Relaxed structures: amorphous SiO2/HfO2 with an oxide layer of 75% W and 25% Th

Each slab has the added oxide between SiO2 below and HfO2 above. Learned potentials melted, quenched and relaxed it. DFT then relaxed only its middle, for up to 12 steps.

A slab (Hf24O118Si24Th2W6), relaxed in r2SCAN:
174
Lattice="10.5 0 0 0 10.5 0 0 0 30" pbc="T T F"
O 4.05 3.231 5.001
O 6.595 4.036 5.073
O 1.349 4.02 5.253
O 7.47 6.649 5.264
O 6.12 1.372 5.41
O 5.039 7.69 5.419
O 3.249 5.728 5.483
Si 5.555 2.891 5.585
O 6.96 9.418 5.62
Si 2.902 4.169 5.733
O 9.084 4.483 5.672
Si 7.578 5.099 5.838
Si 6.583 7.89 5.9
O 8.576 0.774 6.092
Si 0.034 3.964 6.237
Si 3.808 7.034 6.247
Si 7.029 0.372 6.346
O 2.605 8.134 6.357
O 0.008 2.388 6.625
O 0.534 10.145 6.589
Si 9.966 0.881 6.902
O 5.448 2.96 7.192
Si 1.488 8.949 7.243
O 2.979 3.756 7.324
O 0.316 5.029 7.429
O 6.995 5.216 7.373
O 6.71 7.757 7.524
O 4.504 6.445 7.622
O 0.514 7.755 7.799
O 6.599 0.377 7.971
Si 4.164 3.02 8.149
Si 6.077 6.374 8.091
O 2.411 9.719 8.329
O 9.461 0.794 8.431
Si 0.559 6.25 8.44
O 3.743 1.508 8.557
Si 7.89 0.748 8.947
Si 2.608 0.574 9.162
O 1.265 1.431 9.407
O 7.665 2.295 9.383
O 1.924 6.409 9.364
O 4.565 3.787 9.518
O 9.903 6.031 9.615
O 5.992 6.015 9.674
O 0.538 3.794 10.192
O 7.815 10.25 10.198
Si 5.016 4.986 10.512
O 3.064 0.161 10.667
Si 0.666 2.264 10.674
Si 9.923 4.86 10.749
O 3.476 8.265 10.72
Si 2.626 6.875 10.774
Si 8.215 2.558 10.889
O 8.466 4.153 10.965
O 9.674 1.84 11.131
O 3.695 5.706 11.069
O 5.487 10.18 11.301
Si 7.031 0.072 11.605
Si 4.13 9.419 11.701
O 7.2 1.707 11.818
O 1.708 1.986 11.919
O 5.746 4.457 11.879
Si 2.09 0.4 12.034
O 1.619 7.05 12.046
O 0.759 10.056 12.014
O 10.41 5.177 12.24
O 4.82 8.278 12.809
O 7.728 9.761 12.772
O 3.267 10.207 12.912
Si 0.639 6.305 13.148
O 9.87 7.214 13.681
Th 9.776 9.684 13.672
W 6.013 4.358 13.771
O 4.406 5.651 13.838
O 6.102 2.679 13.935
O 7.615 5.114 13.85
W 4.755 7.339 14.314
O 1.464 5.783 14.422
O 9.939 1.127 14.718
O 6.37 7.309 14.947
O 1.34 9.005 14.925
Hf 8.436 6.607 15.193
O 8.648 8.69 15.4
O 3.681 8.008 15.567
O 5.703 4.577 15.691
O 9.484 5.166 15.851
O 5.702 0.724 16.117
Si 9.902 1.437 16.296
Th 1.003 4.785 16.462
W 1.904 8.314 16.466
O 3.321 4.071 16.637
O 8.266 1.803 16.667
O 0.376 2.634 16.745
O 0.222 7.614 16.837
O 10.075 0.028 17.087
O 8.006 7.006 17.236
Hf 9.123 8.805 17.32
W 6.719 1.165 17.389
W 4.921 4.341 17.386
O 2.43 6.705 17.399
O 2.205 9.661 17.543
O 5.926 2.88 17.806
O 7.4 9.935 17.788
O 5.704 5.819 18.033
O 1.362 4.695 18.843
O 3.942 4.229 19.149
O 5.977 0.724 19.188
O 8.573 4.957 19.229
Hf 7.398 6.516 19.151
O 0.888 1.239 19.416
O 3.359 1.231 19.399
O 0.908 8.222 19.423
O 8.69 8.396 19.364
O 3.43 8.215 19.491
O 6.254 8.36 19.485
O 8.486 0.835 19.559
Hf 2.077 2.901 19.639
Hf 2.081 6.561 19.552
Hf 2.03 10.009 19.732
W 7.276 9.917 19.907
O 5.85 6.21 20.661
Hf 4.699 1.244 20.894
Hf 9.924 1.359 20.892
O 0.536 3.16 20.907
Hf 9.614 4.685 20.888
O 0.535 6.277 20.907
Hf 4.742 8.057 20.896
O 5.794 2.894 20.99
Hf 4.786 4.541 20.999
Hf 10.007 8.105 20.956
O 0.459 9.978 21.135
O 5.905 10.007 21.242
O 3.315 6.341 21.266
O 8.506 6.534 21.321
O 8.618 2.937 21.427
O 3.205 2.962 21.362
O 8.39 9.708 21.411
O 3.297 9.959 21.367
O 4.41 1.177 23.034
O 9.658 1.177 23.027
O 4.407 4.673 23.034
O 9.656 4.674 23.029
O 4.405 8.171 23.028
O 9.654 8.172 23.023
O 1.88 1.176 23.228
O 7.127 1.172 23.224
O 1.877 4.674 23.228
O 7.126 4.671 23.227
O 1.873 8.174 23.217
O 7.125 8.173 23.217
Hf 2.993 2.925 23.518
Hf 8.242 2.923 23.511
Hf 2.99 6.425 23.512
Hf 8.241 6.423 23.506
Hf 2.991 9.923 23.509
Hf 8.241 9.922 23.504
Hf 0.404 1.172 24.615
Hf 5.655 1.17 24.619
Hf 0.402 4.673 24.617
Hf 5.654 4.672 24.619
Hf 0.402 8.173 24.609
Hf 5.654 8.171 24.612
O 1.547 2.924 25.042
O 4.356 2.926 24.998
O 6.799 2.92 25.038
O 9.605 2.925 24.989
O 1.546 6.426 25.036
O 4.355 6.426 24.989
O 6.799 6.424 25.034
O 9.603 6.428 24.985
O 1.548 9.92 25.034
O 4.357 9.921 24.984
O 6.8 9.919 25.034
O 9.606 9.924 24.979

A slab (Hf24O118Si24Th2W6), relaxed in r2SCAN:
174
Lattice="10.5 0 0 0 10.5 0 0 0 30" pbc="T T F"
O 5.556 5.339 5.029
O 2.915 6.08 5.056
O 4.749 7.971 5.149
O 3.831 10.454 5.068
O 6.627 9.704 5.172
O 1.243 9.675 5.303
Si 4.431 6.442 5.534
O 7.293 3.114 5.581
O 9.223 9.119 5.571
Si 5.069 9.499 5.608
O 1.045 4.351 5.69
O 0.517 7.113 5.688
Si 2.395 0.167 5.866
O 1.891 1.73 5.921
Si 1.555 5.878 5.945
O 9.864 2.401 5.992
Si 6.113 4.17 6.027
Si 0.204 8.68 6.079
Si 7.862 9.688 6.249
Si 0.844 2.901 6.426
O 4.822 3.277 6.5
Si 8.362 2.306 6.558
O 8.015 0.734 6.737
O 4.457 6.346 7.148
O 5.171 9.845 7.207
O 6.718 4.893 7.366
O 2.683 10.059 7.353
O 1.917 5.953 7.526
O 7.599 8.615 7.464
O 0.293 8.938 7.686
O 8.348 3.036 8.029
O 0.941 3.118 8.039
Si 4.509 2.993 8.079
Si 3.371 5.82 8.211
Si 4.021 10.445 8.189
O 3.85 1.557 8.278
Si 7.117 3.914 8.61
O 3.652 4.265 8.629
O 5.888 2.896 8.925
Si 7.71 8.779 9.107
Si 0.14 9.573 9.139
O 0.098 0.736 9.192
Si 0.642 2.292 9.448
O 3.18 6.816 9.484
O 9.244 8.896 9.604
O 7.069 10.184 9.627
O 4.074 9.961 9.714
O 0.609 6.17 9.934
O 1.336 8.829 9.941
O 7.426 4.606 9.995
O 6.973 7.591 9.981
Si 1.79 7.281 10.23
O 10.322 3.471 10.278
O 1.936 2.005 10.401
Si 0.48 4.845 10.905
Si 7.241 0.287 11.137
O 4.274 2.966 11.143
O 7.612 1.827 11.182
O 2.055 4.477 11.191
Si 6.131 7.303 11.341
Si 4.409 9.75 11.286
Si 2.717 3.031 11.389
O 4.808 8.2 11.414
Th 6.333 3.532 11.619
O 5.719 0.11 11.767
O 5.713 5.802 11.797
O 2.035 7.318 11.826
O 8.427 9.995 11.924
O 10.375 5.358 12.308
O 3.147 10.042 12.265
O 6.946 7.609 12.784
O 0.535 10.387 12.839
O 2.504 2.693 13.011
Si 9.549 9.68 13.038
Hf 0.847 6.84 13.248
O 9.794 8.121 13.261
Si 2.018 10.001 13.444
O 7.249 4.605 13.586
O 5.046 2.529 13.754
W 6.472 6.157 13.886
O 1.835 8.684 14.389
O 8.871 10.383 14.383
O 2.582 0.629 14.526
W 3.513 2.268 14.51
O 2.039 5.945 14.502
O 4.795 5.943 14.454
O 7.207 6.699 15.417
O 3.031 3.612 15.626
Hf 3.284 5.6 15.917
O 7.493 1.295 16.051
O 9.765 8.664 16.124
O 4.447 1.534 16.158
W 8.564 9.986 16.159
O 6.468 4.035 16.385
O 7.133 9.063 16.659
Th 1.463 8.471 16.86
O 1.876 6.448 17.025
W 7.357 2.743 17.111
O 4.585 6.759 17.171
Hf 6.7 7.072 17.395
O 2.443 10.415 17.392
O 9.45 0.326 17.507
O 9.005 3.312 17.558
W 3.897 0.906 17.777
O 8.558 6.926 18.016
O 5.187 10.491 18.425
O 6.543 2.267 18.645
O 3.059 8.177 18.841
O 6.069 5.693 18.917
O 3.397 2.131 18.957
O 5.825 8.151 18.968
O 3.494 5.294 19.117
O 0.33 8.688 19.089
O 0.726 1.714 19.213
O 0.625 5.149 19.204
W 4.295 6.869 19.349
Hf 10.047 3.403 19.396
Hf 9.864 0.158 19.533
Hf 9.687 6.658 19.613
O 8.692 4.802 20.004
O 8.02 10.038 19.95
O 8.809 1.921 20.2
Hf 6.871 1.594 20.606
Hf 2.169 1.793 20.723
Hf 2.044 5.111 20.75
Hf 6.902 5.275 20.68
Hf 1.867 8.73 20.655
Hf 6.771 8.713 20.675
O 2.892 10.414 20.655
O 8.11 7.152 20.779
O 3.093 6.979 20.917
O 6.142 3.419 21.113
O 3.095 3.502 21.113
O 5.522 6.886 21.092
O 0.556 3.457 21.176
O 0.529 6.963 21.174
O 0.386 10.306 21.195
O 5.804 10.47 21.211
O 1.671 1.688 22.819
O 6.92 1.688 22.817
O 1.672 5.189 22.821
O 6.922 5.19 22.819
O 1.675 8.683 22.824
O 6.922 8.686 22.82
O 4.394 1.696 23.013
O 9.643 1.687 23.011
O 4.393 5.199 23.015
O 9.644 5.191 23.015
O 4.394 8.694 23.014
O 9.646 8.688 23.014
Hf 0.259 3.439 23.302
Hf 5.509 3.447 23.301
Hf 0.263 6.94 23.306
Hf 5.511 6.945 23.303
Hf 0.26 10.439 23.302
Hf 5.509 10.444 23.3
Hf 2.923 1.694 24.403
Hf 8.171 1.687 24.401
Hf 2.923 5.195 24.407
Hf 8.174 5.189 24.404
Hf 2.926 8.692 24.408
Hf 8.175 8.688 24.404
O 1.627 3.445 24.777
O 4.07 3.446 24.827
O 6.878 3.443 24.775
O 9.319 3.437 24.825
O 1.632 6.939 24.782
O 4.075 6.947 24.834
O 6.882 6.94 24.777
O 9.324 6.94 24.832
O 1.628 10.444 24.776
O 4.07 10.446 24.826
O 6.876 10.442 24.776
O 9.319 10.438 24.826

A slab (Hf24O118Si24Th2W6), relaxed in r2SCAN:
174
Lattice="10.5 0 0 0 10.5 0 0 0 30" pbc="T T F"
O 7.792 6.409 5.031
O 9.318 0.576 5.144
O 5.131 6.697 5.139
O 4.4 3.028 5.221
O 6.5 4.325 5.184
O 0.735 9.336 5.168
O 9.634 3.344 5.314
O 1.735 3.892 5.406
O 2.828 7.731 5.428
O 7.236 1.981 5.469
O 10.344 5.91 5.522
Si 6.416 5.857 5.605
Si 8.843 1.992 5.804
Si 5.953 2.95 5.785
O 9.013 8.357 5.784
Si 0.259 4.372 5.925
Si 9.833 9.723 5.88
Si 9.035 6.769 5.986
Si 2.049 9.017 6.026
Si 3.193 3.701 6.134
O 2.794 10.474 6.133
Si 3.943 6.858 6.241
O 3.531 5.275 6.615
O 6.294 5.914 7.235
O 3.059 2.506 7.256
O 9.304 1.963 7.373
O 5.747 2.725 7.375
Si 2.815 0.906 7.486
O 4.352 7.884 7.478
O 1.593 8.544 7.508
O 9.842 10.011 7.481
O 0.318 4.396 7.552
O 8.743 6.346 7.559
Si 10.226 0.905 8.207
O 1.346 0.961 8.177
Si 7.461 5.685 8.337
O 3.918 0.04 8.371
O 7.516 4.09 8.654
Si 4.299 8.973 8.715
Si 6.324 3.026 8.84
O 1.674 6.297 8.806
Si 0.759 4.967 8.998
Si 1.684 7.913 8.987
O 5.736 9.012 9.448
O 6.911 1.741 9.636
O 9.759 1.079 9.715
O 1.511 3.72 9.726
O 6.922 6.337 9.707
O 3.098 8.375 9.654
O 5.084 3.578 9.751
O 0.463 8.516 9.841
O 10.1 5.438 10.046
O 8.345 8.866 10.167
O 3.24 1.759 10.502
Si 6.8 8.994 10.674
Si 2.004 2.774 10.927
Si 9.779 8.727 10.923
Si 4.411 2.822 11.023
Si 6.959 1.434 11.237
Si 9.907 1.152 11.31
Si 6.398 6.25 11.26
O 4.792 5.843 11.44
O 6.705 10.383 11.497
O 0.741 2.044 11.646
Si 10.435 5.923 11.591
O 1.599 6.087 11.645
O 6.469 7.809 11.717
O 8.469 1.847 11.826
O 3.177 3.698 11.767
O 10.031 10.104 11.788
O 5.679 2.25 11.88
O 9.795 7.399 11.852
O 7.255 5.23 12.106
W 3.253 6.085 12.485
O 10.031 4.835 12.65
O 3.423 7.695 12.962
Th 8.243 4.177 13.819
O 3.172 5.223 14.025
O 6.05 3.937 14.463
O 7.54 1.729 14.829
O 10.068 2.873 14.773
O 8.903 5.921 15.239
O 9.752 0.142 15.48
O 3.844 3.097 15.531
O 0.498 8.032 15.643
O 1.765 0.526 15.741
W 9.144 1.807 15.844
W 6.106 2.876 15.949
O 1.294 5.565 15.864
W 2.935 4.63 16.022
O 5.435 1.21 16.33
O 7.881 3.444 16.335
W 0.806 9.627 16.444
W 10.104 6.28 16.491
O 4.026 5.758 16.635
Th 3.333 1.195 17.307
O 2.312 9.214 17.431
O 9.633 2.136 17.532
O 2.365 3.662 17.518
O 5.659 3.689 17.458
O 10.019 4.923 17.645
O 9.374 7.463 17.587
O 10.225 9.899 17.818
O 1.8 0.763 18.951
O 4.327 10.313 19.096
O 4.163 2.397 19.236
Hf 9.23 3.619 19.17
O 7.596 4.895 19.222
O 7.59 10.141 19.213
O 7.553 2.387 19.275
O 7.487 7.663 19.328
Hf 9.217 8.86 19.314
O 4.217 4.957 19.377
O 4.181 7.831 19.352
O 0.748 8.072 19.443
O 0.659 3.064 19.591
Hf 2.561 3.748 19.595
Hf 5.925 3.802 19.598
Hf 2.541 9.122 19.583
Hf 5.925 9.019 19.715
O 9.697 0.015 20.537
O 9.653 5.322 20.499
Hf 7.776 1.075 20.747
Hf 0.776 1.31 20.707
O 2.183 5.37 20.69
Hf 7.721 6.276 20.753
Hf 4.178 6.41 20.794
Hf 4.22 1.099 20.851
Hf 0.637 6.641 20.869
O 5.96 5.267 21.083
O 2.485 10.443 21.141
O 5.944 10.466 21.116
O 5.873 2.512 21.246
O 9.338 2.479 21.185
O 9.331 7.798 21.211
O 2.561 2.542 21.271
O 2.493 7.789 21.288
O 5.883 7.766 21.298
O 0.684 1.371 22.924
O 4.181 1.372 22.924
O 7.682 1.372 22.925
O 0.684 6.622 22.916
O 4.184 6.623 22.916
O 7.685 6.623 22.918
O 0.684 3.898 23.114
O 4.181 3.897 23.111
O 7.682 3.899 23.113
O 0.683 9.149 23.113
O 4.189 9.151 23.113
O 7.687 9.152 23.11
Hf 2.432 2.78 23.406
Hf 5.931 2.783 23.403
Hf 9.432 2.783 23.405
Hf 2.436 8.035 23.396
Hf 5.937 8.035 23.397
Hf 9.434 8.034 23.399
Hf 0.684 0.118 24.508
Hf 4.186 0.118 24.507
Hf 7.685 0.118 24.507
Hf 0.685 5.37 24.501
Hf 4.183 5.371 24.499
Hf 7.684 5.371 24.501
O 2.431 1.411 24.882
O 5.929 1.415 24.88
O 9.436 1.413 24.88
O 2.434 4.221 24.931
O 5.931 4.225 24.925
O 9.433 4.223 24.928
O 2.432 6.663 24.869
O 5.934 6.666 24.871
O 9.436 6.664 24.873
O 2.437 9.469 24.927
O 5.939 9.471 24.929
O 9.432 9.47 24.931

A slab (Hf24O118Si24Th2W6), relaxed in r2SCAN:
174
Lattice="10.5 0 0 0 10.5 0 0 0 31" pbc="T T F"
O 3.676 7.601 5.5
O 3.082 10.198 5.633
O 5.307 5.463 5.715
O 2.122 2.226 5.796
O 2.661 4.949 5.79
O 0.123 4.007 5.991
O 5.762 9.239 6.006
Si 3.829 6.07 6.096
O 0.396 0.261 6.224
O 7.866 4.524 6.248
O 7.292 7.121 6.24
Si 4.127 9.036 6.178
O 8.884 2.026 6.349
O 8.358 9.813 6.303
Si 1.979 0.696 6.372
Si 1.704 3.715 6.353
Si 6.698 5.622 6.595
Si 9.169 3.607 6.673
Si 7.172 8.71 6.672
Si 9.377 0.523 6.801
O 3.804 6.419 7.679
O 4.008 9.13 7.795
O 2.336 0.606 7.967
O 1.901 3.538 7.955
O 6.119 5.39 8.147
O 9.402 3.874 8.258
O 7.287 8.563 8.306
O 9.405 0.626 8.428
O 8.967 6.445 8.542
Si 3.455 10.267 8.79
Si 4.685 5.792 8.87
Si 9.754 5.168 9.163
O 0.86 5.498 9.216
Si 8.414 7.812 9.217
O 4.608 0.813 9.313
Si 2.018 4.33 9.324
O 3.593 4.706 9.505
O 7.255 0.509 9.564
O 9.407 9.001 9.646
Si 8.803 0.037 9.757
O 2.807 9.447 10.042
O 5.008 6.665 10.184
Si 5.87 0.62 10.387
O 1.466 3.301 10.426
O 9.19 4.844 10.621
O 7.594 7.571 10.603
O 9.221 0.53 11.246
O 5.911 9.708 11.227
O 1.825 0.852 11.385
O 5.922 1.877 11.43
O 6.712 5.176 11.545
Si 2.068 9.739 11.453
Si 1.694 2.421 11.738
Si 5.462 6.165 11.676
Si 6.876 8.495 11.743
Si 8.255 4.838 11.945
O 0.927 8.724 11.922
O 4.261 5.434 12.426
O 2.964 3.115 12.479
O 8.034 3.308 12.463
O 5.907 7.477 12.528
O 8.142 9.042 12.64
Si 8.721 0.06 12.728
O 0.408 2.526 12.73
O 3.18 9.627 12.708
Si 6.797 2.308 12.759
O 8.989 5.843 12.964
Si 3.059 4.616 13.1
O 1.719 5.486 13.07
O 7.512 0.951 13.287
Th 0.222 7.134 13.502
O 9.97 0.196 13.771
Si 0.356 1.573 14.028
O 5.885 2.87 13.982
O 1.859 1.03 14.302
O 4.405 0.842 14.486
W 3.115 10.071 14.47
O 3.542 4.313 14.668
O 4.298 8.621 14.94
O 1.61 9.151 15.12
O 10.136 2.399 15.197
O 9.702 8.017 15.169
W 4.987 2.428 15.625
O 1.973 6.164 15.831
O 3.311 2.263 16.32
W 3.371 5.258 16.287
Hf 10.331 9.491 16.28
O 8.847 0.337 16.508
O 4.635 6.566 16.467
O 5.283 3.983 16.576
O 5.942 1.467 16.702
O 7.961 3.092 16.706
O 3.565 10.185 16.684
W 4.43 8.478 16.819
W 9.396 2.088 16.917
O 0.786 0.766 16.989
O 6.003 8.738 17.57
O 10.471 3.345 17.688
Hf 2.516 1.093 17.838
O 2.936 4.459 17.795
O 3.097 8.039 17.916
O 10.284 8.71 18.105
Th 6.514 3.156 18.626
O 8.787 1.824 18.901
O 4.294 1.991 19.05
O 2.095 10.265 19.336
O 1.54 2.215 19.379
O 8.403 7.291 19.422
O 8.356 4.426 19.487
O 4.939 4.546 19.574
O 4.902 7.348 19.618
O 8.353 9.716 19.616
Hf 10.176 3.413 19.721
O 1.311 4.752 19.722
O 4.863 9.858 19.661
Hf 3.107 3.59 19.817
Hf 6.527 8.584 19.848
O 1.194 7.786 19.903
W 9.849 8.41 19.851
Hf 3.19 8.55 19.956
O 6.636 1.827 20.573
Hf 8.374 0.782 20.885
Hf 1.518 0.828 21.009
Hf 4.848 0.833 20.988
Hf 8.254 5.777 21.046
O 10.132 1.858 21.124
Hf 4.956 5.935 21.087
Hf 1.316 6.115 21.152
O 10.229 9.78 21.212
O 3.161 1.995 21.326
O 9.922 7.137 21.31
O 6.697 7.171 21.283
O 3.126 7.099 21.354
O 10.048 4.622 21.513
O 3.159 4.659 21.532
O 6.636 9.933 21.485
O 6.621 4.657 21.581
O 3.101 9.904 21.566
O 1.373 0.532 23.165
O 4.873 0.535 23.159
O 8.364 0.534 23.162
O 1.375 5.783 23.169
O 4.877 5.786 23.171
O 8.366 5.784 23.173
O 1.377 3.255 23.358
O 4.874 3.257 23.363
O 8.372 3.258 23.361
O 1.376 8.504 23.361
O 4.879 8.504 23.364
O 8.375 8.504 23.361
Hf 10.126 4.371 23.65
Hf 3.128 9.618 23.645
Hf 6.625 9.62 23.645
Hf 10.125 9.619 23.646
Hf 3.126 4.371 23.652
Hf 6.623 4.374 23.655
Hf 1.375 1.782 24.748
Hf 4.874 1.78 24.748
Hf 8.371 1.783 24.747
Hf 1.376 7.034 24.753
Hf 4.877 7.033 24.758
Hf 8.375 7.035 24.757
O 3.127 0.484 25.118
O 6.62 0.487 25.119
O 10.118 0.487 25.118
O 3.126 5.737 25.127
O 6.623 5.737 25.135
O 10.127 5.737 25.125
O 3.123 2.927 25.177
O 6.623 2.929 25.177
O 10.126 2.927 25.17
O 3.126 8.179 25.175
O 6.628 8.182 25.179
O 10.126 8.18 25.175

A slab (Hf24O118Si24Th2W6), relaxed in r2SCAN:
174
Lattice="10.5 0 0 0 10.5 0 0 0 31" pbc="T T F"
O 2.317 4.683 5.452
O 4.77 3.497 5.645
O 10.159 4.002 5.614
O 4.715 6.122 5.722
O 7.372 3.883 6.004
Si 3.841 4.795 6.044
O 1.594 2.268 6.226
Si 1.159 3.825 6.24
O 6.919 7.622 6.256
O 6.469 1.469 6.477
Si 6.066 3.047 6.528
O 2.811 0.039 6.598
Si 8.874 3.632 6.566
O 8.157 9.908 6.599
Si 5.41 7.195 6.732
O 4.389 8.449 6.8
O 8.982 2.022 6.859
O 9.612 7.793 7.012
Si 8.081 8.376 7.14
Si 7.846 0.887 7.155
Si 2.26 1.358 7.374
Si 3.17 9.232 7.491
O 3.602 4.779 7.643
O 1.856 8.238 7.658
O 1.033 4.197 7.827
O 8.996 4.578 7.888
O 5.712 3.369 8.1
Si 0.318 7.854 8.133
O 3.384 2.216 8.187
O 5.585 6.609 8.247
O 1.217 0.791 8.477
Si 4.162 3.597 8.586
O 7.768 0.681 8.74
Si 10.361 4.846 8.741
O 7.567 8.204 8.699
O 0.245 6.421 8.907
O 3.718 9.927 8.868
O 10.392 9.069 9.11
Si 6.515 7.222 9.407
Si 0.612 10.398 9.654
O 5.719 0.747 10.044
O 7.247 5.91 10.042
Si 7.225 1.379 10.123
O 7.421 3.01 10.129
O 3.896 3.895 10.123
Si 4.879 9.857 10.061
O 9.625 4.496 10.219
O 5.614 8.378 10.179
O 10.056 0.747 10.477
Si 7.984 4.504 10.586
O 1.705 9.922 10.725
O 7.852 0.826 11.545
O 2.34 5.555 11.486
O 4.182 9.999 11.517
Si 3.442 4.34 11.616
Si 2.707 9.557 11.887
Si 9.411 0.549 11.953
O 7.543 4.631 12.152
O 2.698 7.996 12.213
O 4.823 4.849 12.279
O 2.669 3.193 12.447
O 0.279 7.143 12.458
Si 1.853 6.654 12.566
O 9.539 9.525 12.608
O 10.232 1.527 12.912
Si 6.242 5.127 13.025
O 2.27 10.414 13.23
O 6.285 6.709 13.428
Si 10.153 8.281 13.436
Th 1.512 2.217 14.031
O 2.133 6.147 14.071
O 9.59 4.913 14.297
O 6.233 4.224 14.39
O 9.027 7.624 14.441
O 4.015 1.802 14.503
O 0.852 8.676 14.499
Si 2.197 9.587 14.674
O 3.511 8.652 14.775
O 6.102 0.133 15.076
Th 5.855 8.184 15.057
O 9.703 2.172 15.348
W 9.217 6.041 15.515
O 1.879 0.287 15.706
O 4.53 6.365 15.711
W 5.156 1.487 15.778
Hf 2.472 6.831 15.933
O 1.88 3.276 16.029
O 7.386 6.257 16.022
Hf 5.722 4.898 16.18
O 0.27 6.46 16.307
O 6.911 2.383 16.415
W 8.73 2.639 16.689
O 4.475 3.31 16.666
O 8.977 4.403 16.86
O 4.209 0.612 16.963
O 2.436 8.454 17.024
O 5.806 8.549 17.219
O 2.775 5.378 17.343
W 2.701 3.599 17.651
Hf 2.333 10.282 17.768
O 1.877 1.794 18.13
O 9.438 1.763 18.053
O 5.764 5.264 18.165
O 0.351 9.285 18.294
O 1.305 4.05 18.922
Hf 5.546 8.807 19.106
O 3.758 3.398 19.207
O 3.796 9.913 19.166
O 6.863 10.21 19.53
Hf 0.419 2.151 19.64
O 4.503 6.992 19.594
O 6.978 7.056 19.677
O 9.785 7.141 19.737
O 1.704 7.227 19.714
O 9.669 3.794 19.818
O 6.768 3.893 19.898
W 5.868 5.537 19.932
O 1.421 0.037 19.973
W 0.511 8.724 19.964
Hf 0.355 5.444 20.183
O 9.346 1.569 20.824
O 9.537 9.191 20.974
Hf 7.885 0.171 21.141
Hf 3.218 10.408 21.143
Hf 3.365 3.332 21.198
Hf 8.236 3.514 21.206
O 4.436 5.185 21.185
Hf 3.206 7.07 21.172
Hf 8.308 7.199 21.247
O 1.589 2.354 21.318
O 4.194 1.609 21.381
O 4.297 8.787 21.419
O 1.826 5.366 21.584
O 9.453 5.437 21.607
O 1.7 8.764 21.619
O 7.006 1.895 21.739
O 6.958 5.558 21.652
O 7.116 8.802 21.761
O 2.896 0.117 23.314
O 8.147 0.11 23.322
O 2.894 3.619 23.319
O 8.145 3.616 23.322
O 2.89 7.126 23.316
O 8.142 7.115 23.321
O 0.37 0.118 23.509
O 5.622 0.117 23.515
O 0.369 3.619 23.51
O 5.621 3.617 23.516
O 0.365 7.119 23.51
O 5.616 7.117 23.513
Hf 1.486 1.868 23.799
Hf 6.737 1.866 23.808
Hf 1.483 5.371 23.801
Hf 6.733 5.369 23.806
Hf 1.486 8.869 23.798
Hf 6.735 8.867 23.806
Hf 4.149 0.116 24.9
Hf 9.404 0.114 24.902
Hf 4.149 3.616 24.903
Hf 9.401 3.616 24.903
Hf 4.146 7.119 24.901
Hf 9.399 7.117 24.902
O 0.05 1.866 25.323
O 2.858 1.869 25.271
O 5.298 1.866 25.328
O 8.11 1.869 25.277
O 0.048 5.368 25.325
O 2.854 5.373 25.272
O 5.295 5.368 25.329
O 8.108 5.369 25.276
O 0.05 8.867 25.325
O 2.857 8.873 25.272
O 5.297 8.865 25.328
O 8.108 8.866 25.279
